Relaxed structures: amorphous Zr41Ti34Hf25 oxide

A learned potential made each cell by melting and quenching, and DFT then relaxed it at 0 K.

A cell of the glass, with its volume free (Hf8O66Ti11Zr14), relaxed in r2SCAN+rVV10:
99
Lattice="10.6132 0 0 0 10.6132 0 0 0 10.6132" pbc="T T T"
O 3.842 0.12 0.63
O 0.571 1.67 0.66
O 1.826 9.044 0.695
O 7.17 4.794 0.814
Ti 7.11 6.628 1.059
Zr 2.941 6.731 1.105
Hf 9.305 0.769 1.157
O 8.568 2.689 1.347
O 8.89 6.897 1.348
Hf 10.464 8.291 1.348
O 6.23 8.41 1.278
O 4.668 3.066 1.368
O 2.121 4.569 1.546
Hf 6.631 3.16 2.019
O 4.396 5.813 1.996
Hf 0.926 3.037 2.137
O 3.655 8.371 2.332
O 9.095 9.681 2.277
O 1.348 7.011 2.373
Zr 2.795 10.418 2.388
O 2.541 1.814 2.527
Zr 3.614 4.066 2.856
O 6.916 6.675 2.91
O 10.234 1.447 2.981
O 10.115 4.279 3.007
Zr 5.528 8.357 3.148
O 7.336 1.529 3.165
O 1.055 9.556 3.178
Zr 8.852 5.899 3.299
O 7.62 4.205 3.469
O 4.526 10.474 3.459
O 9.957 7.73 3.652
O 5.236 3.005 3.826
Zr 9.009 2.767 4.036
O 1.911 3.717 4.066
Ti 1.354 7.744 4.081
O 6.874 9.571 4.205
Zr 9.692 9.86 4.157
Zr 5.95 0.777 4.465
O 4.045 5.179 4.679
O 3.044 7.852 4.874
O 5.662 7.415 5.014
O 9.201 0.902 5.201
O 8.877 5.937 5.296
O 0.845 6.361 5.292
Ti 5.049 3.721 5.629
O 0.633 8.979 5.602
O 10.238 3.532 5.7
Ti 4.1 6.697 5.71
O 8.679 8.838 5.739
O 7.81 2.976 5.83
Zr 1.423 4.431 5.866
O 5.316 1.917 6.058
Zr 6.773 8.574 6.294
O 5.477 10.143 6.295
Hf 9.94 7.413 6.416
O 3.369 3.599 6.528
O 6.094 4.873 6.503
O 2.848 0.402 6.637
Ti 8.963 1.778 6.844
Hf 8.38 4.685 6.828
O 2.753 6.065 7.02
O 7.644 6.788 7.228
Ti 4.469 0.74 7.283
Hf 1.246 9.966 7.334
O 4.96 7.398 7.457
O 7.789 0.793 7.633
O 10.54 0.888 7.65
O 10.147 5.82 7.739
O 1.381 3.821 8.033
O 10.202 8.789 7.965
O 9.245 3.213 8.075
Ti 6.262 6.053 8.325
O 2.4 8.572 8.302
O 7.196 9.048 8.322
O 4.565 2.422 8.406
Ti 3.298 3.882 8.439
Ti 3.384 6.945 8.522
O 7.396 4.679 8.705
O 4.582 5.239 8.838
Zr 8.857 10.121 8.92
O 4.678 10.49 9.006
O 1.815 0.329 9.174
Zr 0.642 2.204 9.283
Ti 0.442 5.539 9.386
O 2.346 5.833 9.673
O 9.246 1.471 9.79
O 6.568 7.045 9.85
O 2.704 2.842 9.922
Ti 2.841 9.627 9.947
Zr 8.223 3.312 9.992
Zr 6.032 9.132 9.972
O 3.998 7.95 10.153
O 10.359 4.059 10.253
Hf 4.512 1.866 10.363
O 0.178 6.953 10.38
O 6.489 2.309 10.506
O 10.04 9.738 10.601
O 7.512 10.32 10.553

A cell of the glass, with its volume free (Hf9O66Ti11Zr13), relaxed in r2SCAN+rVV10:
99
Lattice="10.5929 0 0 0 10.5929 0 0 0 10.5929" pbc="T T T"
Zr 5.694 0.433 0.08
O 7.051 2.07 0.147
O 0.115 4.295 0.249
O 9.534 1.211 0.561
O 10.028 7.08 0.617
O 1.964 6.382 0.753
Hf 1.062 8.262 0.803
O 4.699 7.076 0.909
O 2.13 2.697 1.029
Zr 9.053 5.273 1.09
O 4.413 9.468 1.096
O 4.116 1.333 1.173
O 7.011 4.86 1.155
O 1.642 10.403 1.172
O 7.788 7.73 1.534
O 4.632 4.605 1.576
O 6.749 0.099 1.819
Ti 10.323 0.22 1.86
Ti 7.814 1.709 1.942
Zr 5.961 8.506 2.046
O 9.043 3.35 2.09
Hf 0.622 3.497 2.235
Hf 3.274 6.247 2.269
Zr 3.824 2.988 2.382
O 2.364 8.245 2.426
O 0.003 5.437 2.623
O 10.378 8.908 2.568
Zr 3.295 10.363 2.643
O 2.45 4.399 2.841
O 6.421 2.591 2.941
O 8.975 0.655 2.956
O 0.724 1.52 3.016
Zr 6.602 4.698 3.139
O 8.292 6.012 3.136
Ti 8.812 7.883 3.157
O 5.317 6.417 3.305
O 4.862 9.385 3.54
O 3.914 1.504 3.755
O 7.381 8.675 3.802
O 2.687 6.698 4.247
Ti 9.73 5.259 4.299
O 1.952 10.163 4.264
O 0.373 3.773 4.354
O 5.064 4.067 4.431
Zr 1.229 8.243 4.402
O 9.997 7.169 4.539
O 8.148 4.128 4.615
Ti 0.639 0.934 4.818
O 7.136 0.54 5.04
Zr 5.554 1.946 5.08
Ti 6.037 9.48 5.113
Zr 4.317 5.937 5.189
O 10.229 9.975 5.25
O 5.313 7.751 5.581
O 4.82 0.085 5.809
O 9.574 1.813 5.832
O 1.608 1.973 5.919
O 2.833 4.519 5.902
Ti 1.238 3.775 6.123
Ti 8.623 3.344 6.215
O 10.094 4.864 6.269
O 1.507 7.894 6.332
Hf 8.705 10.558 6.443
O 7.276 9.132 6.504
O 6.989 2.644 6.593
O 4.405 2.394 6.715
O 7.537 5.937 6.651
O 4.779 5.694 7.106
Zr 6.301 7.408 7.357
O 2.262 10.196 7.432
Zr 4.073 0.49 7.681
Hf 3.785 4.012 7.832
Zr 9.059 5.875 7.929
Ti 1.287 8.809 7.85
O 10.231 9.734 7.916
O 1.617 4.027 8.015
O 4.799 8.951 7.984
O 8.696 3.771 8.126
O 8.579 0.975 8.308
O 8.268 7.802 8.272
O 5.909 0.932 8.648
O 0.343 6.543 8.584
Hf 7.14 2.526 8.723
O 5.684 3.891 8.948
O 3.392 2.264 9.046
O 5.704 6.929 9.262
Ti 9.994 0.411 9.387
O 0.974 1.176 9.381
O 3.47 5.15 9.568
O 2.171 8.343 9.584
Hf 1.411 5.275 9.663
O 3.764 10.495 9.692
Hf 4.266 8.415 9.813
O 8.267 5.914 9.866
Hf 8.401 8.053 10.204
Ti 2.563 1.356 10.344
Zr 5.492 5.304 10.391
O 6.513 9.112 10.376
O 9.943 9.446 10.535

A cell of the glass, with its volume free (Hf8O68Ti12Zr14), relaxed in r2SCAN+rVV10:
102
Lattice="10.7372 0 0 0 10.7372 0 0 0 10.7372" pbc="T T T"
O 3.473 8.535 0.011
Ti 6.776 10.053 0.195
Zr 8.344 7.159 0.606
Zr 1.468 6.005 0.716
O 8.23 9.275 0.957
O 1.306 4.062 1.077
O 2.411 0.155 1.242
Hf 10.004 3.552 1.188
Hf 4.896 7.827 1.307
O 9.859 5.721 1.373
O 5.307 10.031 1.407
Hf 4.123 1.271 1.46
O 6.012 2.464 1.645
O 6.486 6.299 1.552
O 3.796 6.089 1.676
O 10.701 10.258 1.652
O 0.825 7.818 1.768
Zr 5.263 4.499 1.983
O 3.568 3.169 2.118
Ti 1.769 9.41 2.225
O 9.112 2.185 2.297
O 7.341 0.281 2.685
O 8.669 7.606 2.692
O 3.32 8.397 2.742
O 1.546 5.693 2.835
Zr 9.073 9.847 2.82
Ti 1.914 3.652 3.065
O 7.049 4.371 3.07
O 5.88 8.093 3.161
Zr 7.405 2.32 3.264
O 0.021 3.724 3.278
O 4.326 0.715 3.373
Zr 10.515 6.712 3.435
Hf 7.161 6.429 3.543
Zr 5.876 10.021 3.737
O 1.694 1.909 3.758
Zr 3.165 6.577 3.797
O 1.559 9.95 3.93
O 4.996 5.587 4.009
O 9.661 0.499 4.31
Ti 10.402 2.231 4.422
O 9.079 5.712 4.44
O 10.111 8.67 4.415
O 7.649 9.458 4.623
O 2.569 4.353 4.682
O 1.336 7.136 4.803
Zr 2.941 0.554 4.876
O 8.642 3.009 4.932
O 6.47 1.667 5.01
O 4.746 10.164 5.433
O 7.014 6.587 5.511
O 3.896 7.437 5.516
Ti 0.936 8.814 5.593
Ti 8.953 9.997 5.799
O 0.449 2.459 5.978
Ti 8.273 5.11 6.047
O 6.564 4.231 6.168
O 2.418 9.752 6.183
Hf 5.226 6.071 6.251
O 3.202 1.823 6.44
Ti 7.4 2.478 6.352
O 8.396 0.773 6.645
Hf 2.017 3.615 6.571
Ti 4.19 8.961 6.744
O 10.649 9.987 6.656
O 3.319 5.306 7.142
O 5.729 8.057 7.11
O 8.804 3.777 7.295
O 0.619 4.861 7.322
O 0.45 7.713 7.253
O 8.618 6.278 7.448
O 8.464 9.054 7.381
O 3.015 7.977 8.043
O 5.695 5.907 8.24
Hf 1.656 6.351 8.152
O 4.188 10.232 8.181
O 7.265 1.965 8.27
Ti 10.236 8.914 8.37
Ti 8.08 0.308 8.512
Hf 3.737 1.533 8.472
O 5.192 3.009 8.484
Zr 7.187 7.627 8.511
O 2.644 3.252 8.558
Zr 9.355 4.927 8.848
Zr 4.258 4.715 9.024
O 6.814 9.817 9.016
O 9.808 10.724 9.112
Ti 2.847 9.33 9.3
O 2.226 0.52 9.389
O 9.103 8.069 9.578
O 0.982 9.026 9.575
O 0.265 5.949 9.678
O 7.851 5.983 9.788
O 2.789 5.892 9.858
Zr 6.59 2.678 10.103
O 4.817 1.342 10.304
O 8.554 3.646 10.374
O 7.614 0.894 10.474
O 6.356 8.059 10.536
Zr 0.538 0.366 10.569
O 0.049 2.177 10.718
O 5.397 4.337 10.696

A cell of the glass, with its volume free (Hf8O66Ti11Zr14), relaxed in r2SCAN+rVV10:
99
Lattice="10.4825 0 0 0 10.4825 0 0 0 10.4825" pbc="T T T"
Hf 6.351 5.345 0.118
Ti 2.2 1.273 0.234
O 6.034 1.962 0.372
O 3.263 6.884 0.429
O 0.363 6.381 0.483
O 4.572 4.256 0.611
Ti 5.806 0.187 1.011
Hf 8.053 2.671 1.092
O 9.588 4.095 1.109
O 7.203 9.131 1.217
O 4.344 9.082 1.276
O 5.995 6.821 1.513
Zr 9.047 10.142 1.49
O 2.278 2.754 1.565
O 2.033 0.272 1.849
O 9.788 1.525 1.853
O 6.991 4.344 1.865
Ti 4.136 7.265 2.012
O 7.345 0.943 2.168
Hf 3.677 3.976 2.423
O 2.06 5.322 2.432
Zr 0.035 5.387 2.352
O 8.863 6.821 2.544
O 0.083 9.198 2.529
Ti 7.034 7.814 2.723
O 5.041 0.51 2.76
Zr 0.922 1.921 2.944
O 4.46 5.751 3.221
O 2.826 7.869 3.181
Zr 3.327 9.986 3.228
O 5.372 8.382 3.545
O 8.21 9.078 3.5
O 5.198 3.07 3.571
O 0.072 3.677 3.587
Ti 9.781 8.072 3.64
Ti 6.559 1.354 3.918
O 7.854 2.859 3.934
Hf 6.743 4.552 3.937
O 2.593 1.342 4.135
O 0.368 6.462 4.109
O 6.902 6.606 4.251
Zr 2.508 6.116 4.398
O 2.952 4.104 4.495
O 10.433 1.228 4.613
O 7.691 0.574 4.987
O 2.537 9.521 5.178
Ti 5.666 7.558 5.303
O 5.161 1.067 5.398
Hf 9.538 3.076 5.36
O 8.436 4.937 5.4
Zr 4.199 2.946 5.644
O 9.677 8.252 5.562
O 5.921 4.047 5.783
O 3.964 7.069 5.793
Hf 1.5 0.77 5.857
O 6.191 9.093 6.047
O 0.394 4.424 6.221
O 1.62 6.742 6.15
Zr 10.133 6.354 6.406
Zr 8.227 9.555 6.361
O 2.623 2.158 6.682
O 6.136 6.349 6.811
O 0.144 2.017 6.934
Zr 2.482 8.408 6.932
O 8.189 2.824 6.974
Ti 5.463 0.307 7.12
O 3.476 4.532 7.165
Zr 7.287 4.578 7.311
O 1.498 10.051 7.467
O 7.177 0.44 7.644
O 5.016 2.014 7.743
Ti 4.537 5.907 7.675
O 9.574 10.276 7.749
Zr 1.44 3.498 7.825
O 8.001 8.131 7.764
O 4.165 9.506 7.77
O 8.97 5.568 7.889
O 0.558 7.708 8.215
Zr 9.05 1.636 8.439
O 3.273 7.078 8.4
O 5.592 4.602 8.696
O 1.153 5.319 8.841
Ti 0.364 9.497 9.001
O 10.249 3.219 9.065
O 2.6 2.751 9.445
O 5.608 7.123 9.439
Zr 4.616 2.72 9.576
Zr 7.47 8.266 9.61
Hf 4.173 8.649 9.71
O 5.917 9.749 9.745
O 0.71 0.684 9.809
O 7.758 3.863 9.75
Hf 9.661 5.054 9.764
Ti 1.677 6.881 9.758
O 2.039 8.832 9.812
O 8.074 6.411 10.247
O 9.418 9.057 10.221
O 8.443 1.107 10.275
O 3.907 0.759 10.352

A cell of the glass, with its volume free (Hf9O66Ti11Zr13), relaxed in r2SCAN+rVV10:
99
Lattice="10.579 0 0 0 10.579 0 0 0 10.579" pbc="T T T"
O 7.309 5.832 0.241
O 8.718 9.243 0.237
O 2.095 4.659 0.346
O 4.38 9.684 0.454
O 7.213 2.838 0.613
Zr 5.28 6.481 0.595
Zr 0.354 5.663 0.702
O 0.839 7.705 0.762
O 0.57 2.079 0.881
Zr 2.306 9.16 0.947
O 4.24 3.062 0.998
O 9.513 4.278 1.308
Zr 6.675 9.822 1.268
Hf 9.119 2.32 1.365
O 2.789 0.639 1.596
O 5.387 0.986 1.703
O 9.367 6.642 1.759
O 6.358 7.774 1.79
Hf 9.789 8.549 1.787
O 3.703 6.327 1.993
O 7.954 0.743 2.056
O 5.804 4.869 2.094
Zr 3.094 4.266 2.165
Hf 5.993 2.819 2.32
Zr 7.889 5.384 2.283
O 0.626 9.906 2.379
Ti 1.217 1.401 2.556
O 1.273 5.519 2.778
O 2.859 8.793 3.038
O 8.254 9.08 2.984
O 10.026 1.729 3.149
O 7.828 3.46 3.056
O 1.96 2.918 3.184
O 5.697 9.739 3.164
Zr 4.06 0.291 3.273
O 4.418 2.354 3.68
O 10.549 7.8 3.71
Ti 3.447 6.79 3.782
Hf 8.674 0.295 3.983
O 7.658 6.479 4.024
Hf 6.664 8.225 4.146
O 2.003 0.52 4.153
O 3.481 4.907 4.244
Ti 0.367 6.107 4.234
Ti 1.299 9.134 4.222
O 9.485 4.923 4.364
O 7.133 1.633 4.5
O 4.848 7.418 4.513
O 10.349 10.041 4.898
O 1.978 7.194 4.997
Zr 8.401 3.216 5.138
O 7.47 9.812 5.264
O 4.453 10.457 5.34
Zr 3.337 3.158 5.401
O 9.48 1.66 5.655
O 1.289 3.446 5.975
O 6.919 4.448 5.984
Zr 8.304 6.047 6.046
Hf 6.275 0.592 6.105
Zr 0.736 0.915 6.089
O 5.113 2.319 6.105
O 10.518 6.344 6.228
O 6.916 7.575 6.15
O 1.801 9.489 6.159
O 2.699 1.338 6.618
O 9.242 4.251 6.888
Ti 3.462 10.169 6.911
O 4.016 4.186 7.136
Hf 1.6 7.394 7.139
O 7.211 1.869 7.328
Ti 0.448 4.408 7.307
Ti 5.769 3.486 7.378
O 5.577 9.681 7.454
O 3.391 8.25 7.624
Ti 6.931 8.405 7.833
O 0.259 0.606 8.018
O 1.9 5.562 7.976
O 8.235 9.582 8.006
O 7.999 6.692 8.075
O 0.315 8.203 8.341
O 0.707 3.223 8.646
O 7.245 3.974 8.688
O 3.632 10.521 8.784
O 5.126 2.55 8.973
Zr 9.916 9.673 9.145
Zr 3.182 4.134 9.158
Ti 4.308 8.764 9.237
Ti 8.197 5.391 9.319
Hf 7.342 1.958 9.364
O 10.007 5.453 9.492
O 5.951 7.916 9.461
Ti 0.872 1.641 9.639
O 2.63 2.127 9.704
O 4.629 5.26 9.706
O 6.338 0.382 10.041
O 9.221 1.477 9.957
O 3.329 7.677 10.292
O 1.053 10.29 10.271
Hf 4.327 1.193 10.458

A cell of the glass, with its volume free (Hf8O68Ti12Zr14), relaxed in r2SCAN+rVV10:
102
Lattice="10.5943 0 0 0 10.5943 0 0 0 10.5943" pbc="T T T"
O 9.606 5.447 0.118
Zr 1.937 3.03 0.385
O 6.773 8.727 0.369
Hf 4.323 6.562 0.715
O 10.324 2.731 0.791
O 6.766 1.138 0.878
Hf 7.736 5.649 1.036
Zr 5.235 9.798 0.95
Hf 0.337 6.666 1.183
Ti 0.15 10.574 1.169
Zr 5.199 2.606 1.444
O 2.417 6.77 1.458
O 0.995 9.007 1.474
O 1.466 1.263 1.624
O 9.135 7.433 1.602
O 4.188 0.781 1.912
O 0.937 4.755 1.853
O 6.5 4.109 2.011
O 9.045 10.324 1.955
O 3.27 3.186 2.063
O 4.461 8.214 2.217
O 4.394 5.498 2.412
O 6.826 6.893 2.386
Ti 7.486 0.763 2.623
O 8.804 4.63 2.584
O 6.512 9.81 2.641
Zr 10.274 3.246 2.79
Hf 2.488 8.395 2.794
Zr 8.154 8.492 3.059
O 0.868 7.067 3.226
Zr 2.575 1.454 3.299
O 6.13 2.027 3.257
O 8.592 2.226 3.252
Zr 2.444 5.21 3.262
Ti 7.339 3.61 3.629
O 0.249 1.124 3.843
Zr 5.348 6.661 3.797
O 1.475 3.365 3.889
O 2.701 10.047 3.915
O 3.303 7.083 4.162
O 8.868 6.865 4.272
O 9.996 9.03 4.4
O 7.948 0.012 4.459
O 6.63 5.169 4.591
O 6.494 8.189 4.674
O 3.715 4.455 4.918
Ti 9.893 0.187 5.026
Ti 0.174 7.306 4.999
O 1.407 5.641 5.132
O 8.986 4.253 5.156
O 2.523 1.544 5.35
O 6.841 2.785 5.521
Ti 8.246 5.896 5.623
O 1.581 8.215 5.839
O 4.997 6.397 5.949
Hf 6.673 0.771 6.014
Zr 1.965 3.465 6.002
Zr 2.659 10.215 6.068
O 4.725 0.531 6.292
Zr 5.295 4.174 6.3
Hf 2.953 6.7 6.251
Ti 5.967 8.117 6.419
O 8.793 1.063 6.532
O 9.907 6.63 6.523
O 4.068 8.631 6.515
O 0.497 10.531 6.527
O 0.207 2.922 6.618
Hf 8.803 3.159 6.882
O 7.389 6.963 7.004
O 3.844 2.945 7.116
O 6.872 9.604 7.073
O 7.17 4.574 7.286
O 2.2 5.073 7.36
O 6.515 1.809 7.888
O 4.856 5.139 8.096
O 2.935 10.34 8.13
O 9.451 4.708 8.199
Zr 9.855 0.181 8.266
O 2.929 7.24 8.316
Zr 4.366 1.448 8.413
O 9.312 8.797 8.409
O 5.603 7.746 8.456
Ti 6.384 5.862 8.552
Zr 9.669 6.72 8.582
Ti 3.939 8.836 8.667
O 9.184 2.221 8.786
Ti 2.17 5.607 9.088
Hf 7.281 8.918 9.088
O 5.252 10.233 9.345
O 8.026 0.191 9.372
O 1.001 4.115 9.544
O 7.914 6.864 9.544
Ti 7.242 1.913 9.67
O 2.904 1.96 9.741
O 0.799 6.846 9.704
Ti 9.676 3.74 9.849
O 0.231 0.159 9.999
O 5.414 2.491 9.987
O 7.831 3.638 10.339
O 3.265 4.994 10.395
O 5.964 5.721 10.46
O 3.86 8.444 10.469
